Relaxed structures: InAs/AlAs0.1875Sb0.8125 on AlAs0.1875Sb0.8125(001)

Each layer is strained to the substrate's lattice, and an alloy is one quasirandom cell.

A superlattice of the two layers (Al24As29In24Sb19), relaxed in r2SCAN:
96
Lattice="8.5857 0 0 0 8.5857 0 0 0 36.4906" pbc="T T T"
In 8.582 0.081 0.71
In 0.029 4.203 0.673
In 4.3 0.013 0.809
In 4.264 4.279 0.768
As 6.464 4.271 2.23
As 2.121 0.02 2.282
As 6.468 0.021 2.288
As 2.12 4.269 2.284
In 2.143 2.143 3.836
In 6.443 2.162 3.818
In 2.121 6.439 3.79
In 6.467 6.424 3.775
As 4.297 2.149 5.346
As 4.297 6.435 5.294
As 8.583 6.435 5.345
As 8.582 2.15 5.357
In 0.001 4.295 6.88
In 4.294 4.306 6.86
In 4.296 8.572 6.854
In 8.584 8.583 6.875
As 2.152 4.296 8.4
As 6.435 4.296 8.398
As 2.152 8.582 8.398
As 6.435 8.581 8.398
In 2.149 2.148 9.931
In 6.438 2.146 9.925
In 2.147 6.437 9.935
In 6.439 6.439 9.93
As 4.297 2.151 11.461
As 8.582 2.15 11.463
As 4.297 6.435 11.462
As 8.582 6.435 11.462
In 4.293 -0.001 12.981
In 4.309 4.293 12.998
In 8.57 4.296 13.005
In 0.001 8.582 12.988
As 2.151 4.298 14.508
As 2.151 8.58 14.511
As 6.435 8.58 14.512
As 6.435 4.298 14.566
In 2.147 2.15 16.022
In 2.162 6.435 16.044
In 6.437 2.117 16.063
In 6.426 6.468 16.085
As 0.019 2.13 17.585
As 4.272 2.129 17.595
As 0.02 6.459 17.594
As 4.274 6.456 17.65
Al 8.584 4.293 18.846
Al 0.097 0.004 18.915
Al 4.294 4.266 18.893
Al 4.191 0.028 18.959
As 2.122 0.03 20.375
Sb 6.459 0.024 20.382
Sb 2.124 4.273 20.402
Sb 6.462 4.265 20.44
Al 2.136 6.554 21.781
Al 2.049 2.042 21.88
Al 6.444 6.469 21.917
Al 6.559 2.108 22.012
As 0.053 2.096 23.406
Sb 4.262 2.106 23.39
Sb 0.043 6.47 23.406
Sb 4.246 6.484 23.395
Al 0.029 4.18 24.8
Al 0.101 0.092 24.914
Al 4.273 4.29 24.883
Al 4.181 0.009 25.002
As 2.121 0.019 26.399
Sb 6.454 0.017 26.396
Sb 2.128 4.28 26.413
Sb 6.463 4.277 26.401
Al 2.129 6.554 27.836
Al 2.143 2.038 27.856
Al 6.438 2.127 27.977
Al 6.454 6.461 27.953
Sb 0.041 2.105 29.469
Sb 4.247 2.105 29.467
Sb 0.042 6.486 29.467
Sb 4.25 6.483 29.467
Al 0.035 4.296 30.953
Al 4.257 4.279 30.975
Al 0.103 0.002 31.088
Al 4.182 0.018 31.105
As 2.127 0.029 32.549
Sb 6.449 0.02 32.538
Sb 6.454 4.266 32.491
Sb 2.131 4.28 32.555
Al 2.047 2.047 34.048
Al 6.432 6.427 34.03
Al 2.145 6.556 33.955
Al 6.556 2.148 34.12
As 0.026 2.124 35.509
Sb 4.282 2.127 35.511
Sb 0.017 6.454 35.517
Sb 4.268 6.459 35.533
